Relaxed structures: In0.5625Al0.4375As/In0.125Ga0.875As0.125Sb0.875 on InP(001)

Each layer is strained to the substrate's lattice, and an alloy is one quasirandom cell.

A superlattice of the two layers (Al11As27Ga21In16Sb21), relaxed in r2SCAN:
96
Lattice="8.3226 0 0 0 8.3226 0 0 0 36.641" pbc="T T T"
In 0.009 4.151 0.689
In 8.294 0.007 0.804
Al 4.163 4.168 0.812
In 4.194 8.313 0.825
As 6.181 4.15 2.244
As 2.152 4.246 2.206
As 2.075 8.238 2.359
As 6.251 0.013 2.451
Al 6.237 2.141 3.719
Al 2.086 6.192 3.702
Al 6.241 6.184 3.688
In 2.09 2.129 3.764
As 4.169 6.132 5.055
As 8.319 6.122 5.052
As 4.287 2.182 5.199
As 8.202 2.188 5.188
Al 4.196 4.2 6.589
Al 8.29 4.197 6.593
In 4.202 8.277 6.585
In 8.279 8.278 6.594
As 2.084 4.17 7.891
As 6.241 4.282 8.007
As 2.089 0.004 8.1
As 6.229 8.219 8.22
In 6.228 2.148 9.576
In 2.101 2.152 9.58
In 2.097 6.183 9.581
Al 6.229 6.188 9.574
As 8.21 6.204 11.002
As 0 2.105 11.126
As 4.279 6.12 11.07
As 4.167 2.194 11.194
Al 4.201 4.198 12.606
In 4.197 8.28 12.585
In 8.277 8.275 12.601
In 8.265 4.198 12.674
As 2.2 4.292 14.02
As 2.081 8.202 14.115
As 6.099 4.169 14.189
As 6.229 8.319 14.246
In 2.123 2.116 15.486
Al 2.12 6.213 15.537
Al 6.193 2.091 15.562
Al 6.195 6.234 15.576
As 0.011 6.146 16.842
As 8.241 2.174 16.906
As 4.141 6.262 16.996
As 4.232 2.058 17.053
Ga 8.304 4.173 18.317
Ga 4.175 4.168 18.361
In 0.059 8.308 18.362
Ga 4.104 8.315 18.449
As 2.149 0.017 19.949
Sb 2.064 4.143 19.889
Sb 6.255 4.177 19.945
Sb 6.182 8.309 20.03
Ga 2.079 1.997 21.431
Ga 2.092 6.323 21.357
Ga 6.252 2.102 21.539
Ga 6.235 6.221 21.562
Sb 4.098 6.244 23.031
Sb 0.065 6.257 23.02
Sb 0.03 2.061 23.101
Sb 4.137 2.077 23.057
Ga 0.051 4.204 24.639
Ga 4.111 4.173 24.603
Ga 4.129 8.309 24.618
Ga 0.029 8.274 24.668
Sb 6.214 4.268 26.14
Sb 6.217 8.213 26.163
Sb 2.111 4.185 26.258
Sb 2.102 8.304 26.268
Ga 2.1 2.091 27.796
In 6.229 2.079 27.801
Ga 2.184 6.237 27.886
Ga 6.122 6.243 27.881
Sb 8.321 6.203 29.339
Sb 0.102 2.13 29.436
As 4.141 6.261 29.404
Sb 4.064 2.06 29.488
Ga 4.139 4.276 30.883
Ga 0.023 4.196 30.984
Ga 4.066 8.209 30.977
In 0.11 8.296 31.14
Sb 2.114 4.208 32.538
Sb 6.214 4.174 32.488
As 2.238 8.274 32.645
Sb 6.105 8.309 32.613
Ga 2.164 2.01 34.022
Ga 6.167 2.115 34.119
Ga 6.199 6.206 34.124
Ga 2.142 6.308 34.119
Sb 0.026 2.036 35.55
Sb 0 6.284 35.599
Sb 4.136 2.162 35.753
Sb 4.177 6.155 35.751
